Relaxed structures from a DFT study of these cases:
- the reaction Hf(NMe2)4 → Hf(NMe2)3* + NMe2* (Hf(NMe2)4 = tetrakis(dimethylamido)hafnium) on amorphous TiO2 with 4.1 OH per nm²
- the reaction O-H* + Hf(NMe2)4 → O-Hf(NMe2)3* + HNMe2 (Hf(NMe2)4 = tetrakis(dimethylamido)hafnium) on amorphous TiO2 with 4.1 OH per nm²
- tetrakis(dimethylamido)hafnium adsorbed on amorphous TiO2 with 4.1 OH per nm²

They can include metastable forms and reference structures, such as a clean host or a free molecule. Learned potentials proposed many of the starting structures, and made any amorphous part.

A slab (H6O75Ti36), relaxed in r2SCAN+rVV10 with the first 47 atoms held:
117
Lattice="13 0 0 -6.5 11.2583 0 0 0 35" pbc="T T F"
O 7.145 3.862 6
O -3.152 5.491 6.403
O 4.19 3.112 6.476
O 3.922 0.177 6.751
Ti 8.773 4.061 6.781
O -2.293 8.465 6.923
O 9.6 2.466 7.042
Ti 5.65 3.967 7.07
Ti -2.344 6.75 7.476
Ti 3.905 1.723 7.724
O 5.365 5.664 7.66
Ti -2.189 10.043 7.885
O -0.652 6.258 7.987
Ti 9.406 1.253 8.396
O 8.118 4.448 8.43
O 4.618 8.38 8.356
O 4.009 11.092 8.418
O 5.609 2.754 8.466
O 7.615 0.843 8.588
O 2.293 1.978 8.579
O -0.467 9.516 8.633
O -3.709 9.711 8.83
Ti 5.281 6.845 9.042
O 4.681 0.531 9.054
O -3.212 6.684 9.059
O 7.301 7.459 9.077
O 1.489 4.777 9.332
O 6.505 10.214 9.358
Ti 4.756 9.804 9.48
Ti 6.247 1.338 9.596
Ti 8.244 5.801 9.605
Ti 0.102 5.889 9.558
Ti -5.104 9.102 9.731
O 9.808 2.031 9.946
O 3.756 6.204 9.909
Ti 1.299 1.832 10.098
Ti 0.307 9.35 10.187
O 2.165 9.78 10.227
O -0.526 1.768 10.281
O 6.402 5.481 10.282
O 0.693 7.411 10.531
Ti 2.87 4.807 10.566
O -1.097 5.112 10.661
O 4.293 3.589 10.766
O 5.373 8.192 10.752
O -0.17 11.157 10.923
O 1.778 0.325 10.963
O 6.782 2.569 11.073
Ti 10.989 1.425 11.197
O 8.903 5.04 11.155
O 1.808 3.08 11.344
O -1.386 8.982 11.265
O 4.385 10.726 11.274
Ti 5.808 4.258 11.444
O -4.387 8.755 11.431
Ti -2.453 4.951 11.838
Ti 2.662 10.13 11.959
O 10.703 3.056 12.148
O 1.959 5.521 12.098
O 8.765 0.722 12.162
Ti 1.507 7.296 12.298
Ti -2.827 8.579 12.328
O 4.685 5.587 12.363
Ti 5.07 7.502 12.361
O 3.122 8.132 12.358
O 0.929 9.357 12.428
O -2.441 6.764 12.529
Ti -0.752 10.431 12.619
Ti 2.147 0.087 12.731
Ti 7.455 1.849 12.684
O -2.698 10.619 12.717
O 6.796 6.987 12.993
O 11.913 1.183 13.09
Ti 1.871 3.39 13.216
O 6.337 3.894 13.315
O 6.251 0.748 13.466
O 5.455 8.987 13.451
O 2.155 1.644 13.594
O -5.586 10.341 13.62
O -2.224 4.747 13.793
Ti -1.457 3.001 13.883
O 0.258 3.677 13.949
O 0.492 6.893 13.858
O -1.184 9.144 13.938
Ti 5.407 10.801 13.917
H 0.25 5.96 13.974
Ti 7.323 8.365 14.005
O 3.475 10.487 14.021
O 8.38 2.606 14.131
O -3.779 8.181 14.061
O 3.253 4.032 14.216
Ti 4.781 4.954 14.191
Ti -2.928 6.437 14.429
O 4.382 6.696 14.656
H 7.07 0.369 15.021
O 8.523 5.622 15.013
Ti 7.494 4.161 15.057
Ti -0.388 8.285 15.3
O 10.783 2.406 15.38
O 1.384 8.871 15.373
O -1.635 6.861 15.548
O 7.856 0.344 15.595
Ti 2.693 10.046 15.637
O 5.878 4.665 15.68
O 6.724 8.145 15.694
O 5.782 11.105 15.663
Ti 9.057 1.871 15.805
Ti 5.015 7.568 16.142
H 6.268 10.407 16.128
O 3.963 8.988 16.437
O 8.175 3.211 16.538
O 9.82 0.347 16.825
O -0.873 9.154 16.815
H 10.791 0.331 16.866
H -1.692 8.988 17.29
H 5.363 5.65 17.53
O 5.001 6.544 17.616

A slab (C6H23HfN3O75Ti36), relaxed in r2SCAN+rVV10 with the first 47 atoms held:
144
Lattice="13 0 0 -6.5 11.2583 0 0 0 35" pbc="T T F"
O 7.145 3.862 6
O -3.152 5.491 6.403
O 4.19 3.112 6.476
O 3.922 0.177 6.751
Ti 8.773 4.061 6.781
O -2.293 8.465 6.923
O 9.6 2.466 7.042
Ti 5.65 3.967 7.07
Ti -2.344 6.75 7.476
Ti 3.905 1.723 7.724
O 5.365 5.664 7.66
Ti -2.189 10.043 7.885
O -0.652 6.258 7.987
Ti 9.406 1.253 8.396
O 8.118 4.448 8.43
O 4.618 8.38 8.356
O 4.009 11.092 8.418
O 5.609 2.754 8.466
O 7.615 0.843 8.588
O 2.293 1.978 8.579
O -0.467 9.516 8.633
O -3.709 9.711 8.83
Ti 5.281 6.845 9.042
O 4.681 0.531 9.054
O -3.212 6.684 9.059
O 7.301 7.459 9.077
O 1.489 4.777 9.332
O 6.505 10.214 9.358
Ti 4.756 9.804 9.48
Ti 6.247 1.338 9.596
Ti 8.244 5.801 9.605
Ti 0.102 5.889 9.558
Ti -5.104 9.102 9.731
O 9.808 2.031 9.946
O 3.756 6.204 9.909
Ti 1.299 1.832 10.098
Ti 0.307 9.35 10.187
O 2.165 9.78 10.227
O -0.526 1.768 10.281
O 6.402 5.481 10.282
O 0.693 7.411 10.531
Ti 2.87 4.807 10.566
O -1.097 5.112 10.661
O 4.293 3.589 10.766
O 5.373 8.192 10.752
O -0.17 11.157 10.923
O 1.778 0.325 10.963
O 6.774 2.569 11.088
Ti 10.986 1.425 11.195
O 8.897 5.036 11.154
O 1.815 3.08 11.336
O -1.388 8.981 11.25
O 4.396 10.723 11.276
Ti 5.803 4.26 11.448
O -4.394 8.773 11.431
Ti -2.457 4.957 11.832
Ti 2.671 10.114 11.947
O 8.782 0.71 12.149
O 10.685 3.061 12.145
O 1.955 5.516 12.096
Ti 1.495 7.293 12.305
Ti -2.821 8.582 12.32
O 4.671 5.59 12.371
Ti 5.06 7.505 12.355
O 3.12 8.123 12.362
O 0.945 9.332 12.42
O -2.467 6.766 12.515
Ti 2.163 0.084 12.724
Ti 7.45 1.797 12.672
Ti -0.74 10.364 12.668
O -2.694 10.608 12.736
O 6.782 6.996 12.983
O 11.908 1.198 13.082
Ti 1.875 3.385 13.203
O 6.296 3.899 13.333
O 6.284 0.696 13.498
O 5.438 8.996 13.451
O 2.179 1.645 13.587
O -5.597 10.356 13.606
O -2.219 4.765 13.796
Ti -1.467 3.017 13.868
O 0.255 3.665 13.912
O 0.485 6.869 13.867
O -1.163 9.06 13.906
Ti 5.424 10.819 13.901
H 0.301 5.923 13.986
O -3.811 8.197 14.038
Ti 7.309 8.383 13.984
O 3.488 10.528 14.024
O 8.356 2.589 14.123
O 3.217 4.058 14.243
Ti 4.753 4.964 14.201
Ti -3.011 6.444 14.403
O 4.376 6.708 14.683
O 8.441 5.617 14.943
Ti 7.439 4.144 15.032
H 7.093 0.377 15.056
O 10.79 2.452 15.387
Ti -0.309 8.253 15.386
O 1.392 8.983 15.351
O -1.86 6.896 15.635
Ti 2.732 10.112 15.641
O 7.864 0.379 15.653
O 5.838 4.644 15.698
O 6.734 8.179 15.69
O 5.792 11.14 15.652
Ti 9.061 1.909 15.797
H 1.223 5.152 15.911
H -0.535 4.985 16.13
Ti 5.031 7.609 16.137
H 6.292 10.448 16.109
O 8.173 3.241 16.533
O 3.98 9.027 16.453
C 0.39 5.304 16.608
O 9.861 0.405 16.831
H 10.834 0.395 16.831
O -1.069 9.068 16.778
N 0.307 6.702 17.024
H 2.404 6.89 16.983
H 0.577 4.647 17.469
H 5.398 5.685 17.477
O 5.061 6.582 17.62
H 7.955 5.715 17.661
C 1.57 7.06 17.671
Hf -1.521 7.471 17.885
H 10.072 4.338 17.999
H 8.033 7.447 17.993
H 1.582 8.108 17.964
C 8.376 6.47 18.337
N -3.184 6.424 18.36
H 1.747 6.45 18.565
C -2.649 5.125 18.714
H -1.538 5.15 18.733
H 0.312 9.652 18.948
H 7.95 6.29 19.334
H 10.05 4.802 19.721
N -0.939 8.14 19.713
C 0.031 9.205 19.903
H 0.941 8.843 20.403
H -0.389 10.004 20.529
H -2.187 6.897 20.859
C -1.435 7.675 20.995
H -0.623 7.27 21.615
H -1.897 8.494 21.564

A slab (C6H23HfN3O75Ti36), relaxed in r2SCAN+rVV10 with the first 47 atoms held:
144
Lattice="13 0 0 -6.5 11.2583 0 0 0 35" pbc="T T F"
O 7.145 3.862 6
O -3.152 5.491 6.403
O 4.19 3.112 6.476
O 3.922 0.177 6.751
Ti 8.773 4.061 6.781
O -2.293 8.465 6.923
O 9.6 2.466 7.042
Ti 5.65 3.967 7.07
Ti -2.344 6.75 7.476
Ti 3.905 1.723 7.724
O 5.365 5.664 7.66
Ti -2.189 10.043 7.885
O -0.652 6.258 7.987
Ti 9.406 1.253 8.396
O 8.118 4.448 8.43
O 4.618 8.38 8.356
O 4.009 11.092 8.418
O 5.609 2.754 8.466
O 7.615 0.843 8.588
O 2.293 1.978 8.579
O -0.467 9.516 8.633
O -3.709 9.711 8.83
Ti 5.281 6.845 9.042
O 4.681 0.531 9.054
O -3.212 6.684 9.059
O 7.301 7.459 9.077
O 1.489 4.777 9.332
O 6.505 10.214 9.358
Ti 4.756 9.804 9.48
Ti 6.247 1.338 9.596
Ti 8.244 5.801 9.605
Ti 0.102 5.889 9.558
Ti -5.104 9.102 9.731
O 9.808 2.031 9.946
O 3.756 6.204 9.909
Ti 1.299 1.832 10.098
Ti 0.307 9.35 10.187
O 2.165 9.78 10.227
O -0.526 1.768 10.281
O 6.402 5.481 10.282
O 0.693 7.411 10.531
Ti 2.87 4.807 10.566
O -1.097 5.112 10.661
O 4.293 3.589 10.766
O 5.373 8.192 10.752
O -0.17 11.157 10.923
O 1.778 0.325 10.963
O 6.773 2.569 11.088
Ti 10.986 1.425 11.195
O 8.897 5.036 11.154
O -1.388 8.981 11.25
O 1.816 3.08 11.336
O 4.395 10.723 11.274
Ti 5.803 4.26 11.448
O -4.394 8.772 11.431
Ti -2.456 4.957 11.833
Ti 2.671 10.113 11.947
O 8.782 0.71 12.15
O 10.685 3.061 12.146
O 1.955 5.516 12.096
Ti 1.494 7.293 12.305
Ti -2.821 8.582 12.319
O 4.671 5.591 12.371
Ti 5.061 7.505 12.355
O 3.12 8.123 12.362
O 0.945 9.332 12.419
O -2.467 6.766 12.515
Ti 2.163 0.084 12.724
Ti 7.45 1.796 12.672
Ti -0.74 10.364 12.667
O -2.694 10.608 12.736
O 6.782 6.996 12.984
O 11.908 1.197 13.083
Ti 1.875 3.386 13.203
O 6.297 3.899 13.333
O 5.44 8.997 13.449
O 6.284 0.695 13.499
O 2.18 1.646 13.587
O -5.596 10.357 13.608
O -2.218 4.765 13.798
Ti -1.468 3.016 13.868
O 0.256 3.663 13.912
O 0.484 6.868 13.866
O -1.162 9.059 13.904
Ti 5.425 10.82 13.904
H 0.298 5.922 13.984
O -3.811 8.198 14.038
Ti 7.309 8.384 13.983
O 3.49 10.529 14.025
O 8.356 2.588 14.124
O 3.217 4.059 14.243
Ti 4.753 4.965 14.201
Ti -3.01 6.444 14.404
O 4.377 6.709 14.684
O 8.441 5.617 14.944
Ti 7.439 4.144 15.032
H 7.093 0.376 15.056
O 1.394 8.981 15.349
O 10.789 2.451 15.387
Ti -0.308 8.253 15.383
O -1.863 6.901 15.637
Ti 2.733 10.111 15.642
O 7.865 0.377 15.653
O 5.839 4.644 15.699
O 6.735 8.18 15.69
O 5.793 11.141 15.655
Ti 9.061 1.908 15.799
H 1.21 5.149 15.905
H -0.548 4.99 16.131
Ti 5.032 7.609 16.139
H 6.292 10.447 16.112
O 8.173 3.241 16.534
O 3.982 9.027 16.454
C 0.38 5.304 16.606
O 9.859 0.404 16.834
H 10.832 0.395 16.836
O -1.067 9.075 16.773
N 0.305 6.701 17.025
H 2.402 6.881 16.97
H 0.568 4.644 17.465
H 5.406 5.686 17.477
O 5.066 6.583 17.621
H 7.975 5.702 17.663
C 1.574 7.052 17.665
Hf -1.516 7.482 17.888
H 10.091 4.35 18.027
H 8.034 7.44 17.969
H 1.594 8.098 17.963
C 8.382 6.472 18.332
N -3.178 6.437 18.37
H 1.756 6.436 18.554
C -2.635 5.145 18.735
H -1.524 5.177 18.754
H 0.329 9.666 18.908
H 7.947 6.303 19.327
H 10.067 4.828 19.746
N -0.926 8.173 19.704
C 0.047 9.24 19.872
H 0.956 8.887 20.38
H -0.372 10.053 20.48
H -2.179 6.958 20.875
C -1.424 7.735 20.996
H -1.881 8.568 21.548
H -0.613 7.338 21.623

A slab (H6O75Ti36), relaxed in r2SCAN+rVV10 with the first 47 atoms held:
117
Lattice="13 0 0 -6.5 11.2583 0 0 0 35" pbc="T T F"
O 7.145 3.862 6
O -3.152 5.491 6.403
O 4.19 3.112 6.476
O 3.922 0.177 6.751
Ti 8.773 4.061 6.781
O -2.293 8.465 6.923
O 9.6 2.466 7.042
Ti 5.65 3.967 7.069
Ti -2.344 6.75 7.475
Ti 3.905 1.723 7.724
O 5.365 5.664 7.66
Ti -2.189 10.043 7.885
O -0.652 6.258 7.987
Ti 9.406 1.253 8.396
O 8.118 4.448 8.43
O 4.618 8.38 8.356
O 4.009 11.092 8.418
O 5.609 2.754 8.466
O 7.615 0.843 8.588
O 2.293 1.978 8.579
O -0.467 9.516 8.633
O -3.709 9.711 8.83
Ti 5.281 6.845 9.042
O 4.681 0.531 9.054
O -3.212 6.684 9.059
O 7.301 7.459 9.077
O 1.489 4.777 9.332
O 6.505 10.214 9.357
Ti 4.756 9.804 9.48
Ti 6.247 1.338 9.596
Ti 8.244 5.801 9.605
Ti 0.101 5.889 9.558
Ti -5.105 9.102 9.731
O 9.809 2.031 9.945
O 3.756 6.204 9.909
Ti 1.299 1.832 10.098
Ti 0.307 9.35 10.187
O 2.165 9.78 10.227
O -0.526 1.768 10.281
O 6.402 5.481 10.282
O 0.693 7.411 10.531
Ti 2.87 4.807 10.566
O -1.097 5.112 10.661
O 4.293 3.589 10.766
O 5.373 8.192 10.752
O -0.17 11.157 10.923
O 1.778 0.325 10.963
O 6.782 2.569 11.072
Ti 10.989 1.425 11.197
O 8.903 5.039 11.155
O 1.807 3.08 11.344
O -1.387 8.983 11.263
O 4.385 10.726 11.274
Ti 5.808 4.257 11.443
O -4.387 8.755 11.431
Ti -2.453 4.951 11.838
Ti 2.66 10.134 11.959
O 10.704 3.056 12.147
O 1.96 5.519 12.099
O 8.765 0.724 12.163
Ti 1.508 7.297 12.298
Ti -2.826 8.579 12.327
O 4.689 5.587 12.364
Ti 5.071 7.503 12.361
O 3.122 8.131 12.36
O 0.93 9.358 12.429
O -2.441 6.764 12.529
Ti -0.752 10.432 12.618
Ti 2.147 0.089 12.731
Ti 7.453 1.852 12.687
O -2.698 10.62 12.717
O 6.798 6.989 12.991
O 11.912 1.183 13.09
Ti 1.871 3.394 13.215
O 6.34 3.89 13.313
O 6.252 0.749 13.467
O 5.455 8.988 13.451
O 2.156 1.647 13.593
O -5.586 10.343 13.619
O -2.226 4.746 13.794
Ti -1.456 3 13.883
O 0.257 3.679 13.948
O 0.495 6.897 13.858
O -1.184 9.142 13.934
Ti 5.405 10.801 13.917
H 0.256 5.963 13.976
Ti 7.325 8.368 14.003
O 3.474 10.488 14.023
O 8.383 2.606 14.134
O -3.778 8.182 14.061
O 3.253 4.034 14.217
Ti 4.783 4.954 14.191
Ti -2.928 6.437 14.429
O 4.386 6.695 14.657
H 7.071 0.371 15.024
O 8.523 5.623 15.013
Ti 7.497 4.16 15.059
Ti -0.394 8.29 15.302
O 10.786 2.404 15.38
O 1.378 8.874 15.387
O -1.635 6.86 15.547
O 7.857 0.346 15.597
Ti 2.692 10.046 15.64
O 5.88 4.662 15.679
O 6.729 8.149 15.693
O 5.783 11.105 15.663
Ti 9.06 1.87 15.807
Ti 5.021 7.57 16.14
H 6.274 10.408 16.124
O 3.966 8.988 16.435
O 8.18 3.212 16.541
O 9.822 0.345 16.826
O -0.904 9.168 16.803
H 10.793 0.325 16.866
H -1.737 9.015 17.256
H 5.375 5.655 17.525
O 5.015 6.549 17.618

A slab (C8H30HfN4O75Ti36), relaxed in r2SCAN+rVV10 with the first 47 atoms held:
154
Lattice="13 0 0 -6.5 11.2583 0 0 0 35" pbc="T T F"
O 7.145 3.862 6
O -3.152 5.491 6.403
O 4.19 3.112 6.476
O 3.922 0.177 6.751
Ti 8.773 4.061 6.781
O -2.293 8.465 6.923
O 9.6 2.466 7.042
Ti 5.65 3.967 7.069
Ti -2.344 6.75 7.476
Ti 3.905 1.723 7.724
O 5.365 5.664 7.66
Ti -2.189 10.043 7.885
O -0.652 6.258 7.987
Ti 9.406 1.253 8.396
O 8.118 4.448 8.43
O 4.618 8.38 8.356
O 4.009 11.092 8.418
O 5.609 2.754 8.466
O 7.615 0.843 8.588
O 2.293 1.978 8.579
O -0.467 9.516 8.633
O -3.709 9.711 8.83
Ti 5.281 6.845 9.042
O 4.681 0.531 9.054
O -3.212 6.684 9.059
O 7.301 7.459 9.077
O 1.489 4.777 9.332
O 6.505 10.214 9.358
Ti 4.756 9.804 9.48
Ti 6.247 1.338 9.596
Ti 8.244 5.801 9.605
Ti 0.102 5.889 9.558
Ti -5.104 9.102 9.731
O 9.808 2.031 9.945
O 3.756 6.204 9.909
Ti 1.299 1.832 10.098
Ti 0.307 9.35 10.187
O 2.165 9.78 10.227
O -0.526 1.768 10.281
O 6.402 5.481 10.282
O 0.693 7.411 10.531
Ti 2.87 4.807 10.566
O -1.097 5.112 10.661
O 4.293 3.589 10.766
O 5.373 8.192 10.752
O -0.17 11.157 10.923
O 1.778 0.325 10.963
O 6.775 2.561 11.054
O 8.905 5.023 11.147
Ti 10.99 1.424 11.194
O 1.806 3.084 11.341
O -1.394 8.984 11.252
O 4.38 10.727 11.273
Ti 5.816 4.257 11.449
O -4.384 8.761 11.432
Ti -2.456 4.942 11.834
Ti 2.657 10.148 11.957
O 10.719 3.049 12.144
O 1.954 5.521 12.096
O 8.751 0.727 12.154
Ti 1.504 7.301 12.298
Ti -2.82 8.576 12.331
O 4.696 5.58 12.392
Ti 5.081 7.5 12.358
O 3.117 8.124 12.387
O 0.918 9.358 12.422
O -2.454 6.752 12.528
Ti -0.755 10.442 12.605
Ti 2.154 0.119 12.734
Ti 7.439 1.874 12.686
O -2.695 10.643 12.706
O 6.802 6.995 12.959
O 11.919 1.177 13.104
Ti 1.876 3.437 13.22
O 6.453 3.865 13.268
O 5.461 9.003 13.421
O 6.258 0.752 13.471
O 2.19 1.682 13.594
O -5.578 10.372 13.632
O -2.273 4.723 13.801
Ti -1.45 2.995 13.886
O 0.472 6.879 13.853
O -1.241 9.111 13.893
Ti 5.423 10.793 13.929
O 0.248 3.696 13.955
H 0.23 5.943 13.953
Ti 7.317 8.377 13.982
O 3.477 10.498 14.023
O 8.44 2.549 14.146
O -3.79 8.171 14.057
O 3.185 4.139 14.249
Ti 4.784 5.019 14.233
Ti -2.977 6.418 14.419
O 4.577 6.627 14.862
Ti 7.54 4.086 15.026
O 8.47 5.615 15.031
H 7.077 0.378 15.063
Ti -0.441 8.267 15.253
O 1.279 8.955 15.272
O 10.846 2.374 15.405
O -1.686 6.836 15.54
Ti 2.658 10.03 15.603
O 7.85 0.349 15.653
O 5.881 4.378 15.675
O 6.757 8.166 15.664
O 5.763 11.003 15.709
Ti 9.115 1.838 15.816
H 6.258 10.287 16.143
H 2.86 2.061 16.161
H 2.188 5.224 16.3
H 1.647 6.893 16.344
O 3.75 8.813 16.421
O 8.259 3.189 16.548
Ti 5.17 7.721 16.56
H 10.835 0.243 16.789
O 9.86 0.286 16.817
H 5.497 5.275 16.797
H 0.516 5.558 16.758
O -0.932 9.115 16.8
C 1.548 5.926 16.856
H 1.579 2.928 17.025
H 5.17 2.113 17.065
C 2.497 2.351 17.155
H -1.784 8.891 17.186
O 5.112 5.946 17.464
H 2.242 1.431 17.699
N 3.488 3.123 17.873
C 4.744 2.403 18.034
H 7.439 7.333 18.097
N 5.736 8.567 18.192
N 1.953 6.029 18.251
H 5.499 3.031 18.533
H 4.621 1.498 18.643
Hf 3.64 4.997 18.556
H 1.135 7.948 18.569
H 4.162 9.871 18.624
C 7.011 8.124 18.716
H 7.734 8.953 18.746
H 0.073 6.606 19.008
C 1.12 6.939 19.004
C 5.15 9.61 18.997
H 5.776 10.517 18.992
H 6.907 7.735 19.739
H 1.461 6.999 20.039
H 5.061 9.3 20.049
H 4.115 7.118 20.18
N 4.14 5.034 20.503
C 4.312 6.392 20.984
H 4.311 3.036 21.089
H 5.337 6.578 21.335
C 4.442 4.037 21.502
H 3.625 6.629 21.808
H 5.476 4.127 21.864
H 3.781 4.131 22.375
